Relaxed surfaces of RuPtNb2Rh4 (I4/mmm)

Miller indices refer to the conventional cell with roughly a = 5.5 Å, c = 7.8 Å. A slab's termination, or an adsorbate's site, needn't be the most stable one. Unless it was free, the lattice is the bulk crystal's, which may come from another functional.

A (101) slab (6 Nb, 3 Pt, 12 Rh and 3 Ru atoms), relaxed in r2SCAN with the first 8 atoms held:
24
Lattice="5.4893 0 0 2.744 4.7543 0 0 0 25.9855" pbc="T T F"
Nb 1.374 0.793 11.872
Rh 4.119 0.793 11.872
Rh 2.746 3.171 11.872
Ru 5.491 3.171 11.872
Pt 2.747 1.586 14.113
Rh 5.491 1.586 14.113
Rh 4.119 3.963 14.113
Nb 6.863 3.963 14.113
Rh 5.476 1.602 7.422
Rh 4.125 3.942 7.422
Ru 2.76 1.594 7.451
Nb 6.838 3.948 7.483
Nb 4.117 2.377 9.503
Pt 0.006 0.003 9.647
Rh 6.867 2.392 9.627
Rh 5.504 4.752 9.627
Rh 2.762 0.014 16.336
Rh 1.393 2.385 16.336
Ru 0.031 0.018 16.389
Nb 4.132 2.386 16.469
Nb 1.36 0.785 18.435
Rh 4.139 0.811 18.558
Rh 2.771 3.18 18.558
Pt 5.489 3.17 18.607

A (100) slab (8 Nb, 4 Pt, 16 Rh and 4 Ru atoms), relaxed in r2SCAN:
32
Lattice="5.49 0 0 0 7.7621 0 0 0 25.76" pbc="T T F"
Rh 1.392 1.905 7.547
Rh 4.098 1.905 7.547
Nb 2.745 0.128 8.822
Pt 0 3.931 8.773
Ru 0 0.033 8.884
Nb 2.745 3.783 8.913
Rh 1.381 5.85 10.057
Rh 4.109 5.85 10.057
Rh 1.376 1.916 10.176
Rh 4.114 1.916 10.176
Nb 0 3.947 11.456
Ru 2.745 3.896 11.455
Nb 0 7.695 11.485
Pt 2.745 7.732 11.535
Rh 1.362 1.924 12.879
Rh 4.128 1.924 12.879
Rh 1.383 5.805 12.881
Rh 4.107 5.805 12.881
Pt 0 3.851 14.225
Ru 0 0.015 14.305
Nb 2.745 0.066 14.304
Nb 2.745 3.814 14.275
Rh 1.369 5.797 15.584
Rh 4.121 5.797 15.584
Rh 1.364 1.969 15.703
Rh 4.126 1.969 15.703
Nb 0 7.664 16.847
Ru 2.745 3.914 16.876
Nb 0 4.009 16.938
Pt 2.745 0.05 16.987
Rh 1.353 5.786 18.213
Rh 4.137 5.786 18.213

A (110) slab (6 Nb, 3 Pt, 12 Rh and 3 Ru atoms), relaxed in r2SCAN with the first 8 atoms held:
24
Lattice="5.4893 0 0 -0.0014 5.4893 0 0 0 24.485" pbc="T T F"
Ru 0 0 11.272
Rh 2.745 0 11.272
Rh -0.001 2.745 11.272
Pt 2.744 2.745 11.272
Rh 1.372 1.372 13.213
Nb 4.117 1.372 13.213
Nb 1.371 4.117 13.213
Rh 4.116 4.117 13.213
Pt 0 0 7.439
Rh 2.745 0 7.481
Rh -0.001 2.745 7.481
Ru 2.744 2.745 7.52
Nb 4.122 1.367 9.23
Nb 1.366 4.123 9.23
Rh 1.397 1.397 9.35
Rh 4.091 4.092 9.35
Pt 0 0 15.185
Rh 2.745 0 15.187
Rh -0.001 2.745 15.187
Ru 2.744 2.745 15.222
Nb 4.007 1.482 16.995
Nb 1.481 4.007 16.995
Rh 1.37 1.371 17.096
Rh 4.118 4.119 17.096

A (301) slab (12 Nb, 6 Pt, 24 Rh and 6 Ru atoms), relaxed in r2SCAN with the first 16 atoms held:
48
Lattice="5.49 0 0 2.745 11.9623 0 0 0 24.5764" pbc="T T F"
Rh 1.372 4.091 10.952
Rh 4.117 4.091 10.952
Nb 2.745 10.073 10.952
Pt 5.49 10.073 10.952
Ru 2.745 1.888 11.843
Nb 5.49 1.888 11.843
Rh 4.117 7.869 11.843
Rh 6.862 7.869 11.843
Pt 2.745 5.665 12.733
Nb 5.49 5.665 12.733
Rh 4.117 11.646 12.733
Rh 6.862 11.646 12.733
Rh 1.372 3.462 13.624
Rh 4.117 3.462 13.624
Ru 2.745 9.443 13.624
Nb 5.49 9.443 13.624
Rh 1.396 0.894 7.525
Rh 4.094 0.894 7.525
Pt 2.745 6.904 7.461
Nb 5.49 6.891 7.641
Rh 1.387 4.725 8.283
Rh 4.103 4.726 8.283
Ru 2.745 10.728 8.411
Nb 5.49 10.821 8.352
Rh 4.126 8.566 9.088
Rh 6.854 8.566 9.089
Nb 2.745 2.469 9.223
Pt 5.49 2.556 9.179
Nb 2.744 6.269 9.964
Ru 5.491 6.313 10.003
Rh 1.379 0.311 10.093
Rh 4.111 0.311 10.093
Pt 5.49 1.246 14.506
Rh 4.117 7.24 14.469
Rh 6.863 7.241 14.469
Nb 2.745 1.306 14.647
Ru 5.491 5.049 15.341
Nb 2.744 5.062 15.454
Rh 4.103 11.027 15.503
Rh 6.878 11.026 15.501
Nb 2.745 8.744 16.114
Rh 1.382 2.846 16.273
Rh 4.108 2.848 16.273
Pt 5.49 8.854 16.263
Nb 5.486 0.698 17.015
Rh 4.106 6.609 17.032
Rh 6.874 6.61 17.033
Ru 2.748 0.696 17.085
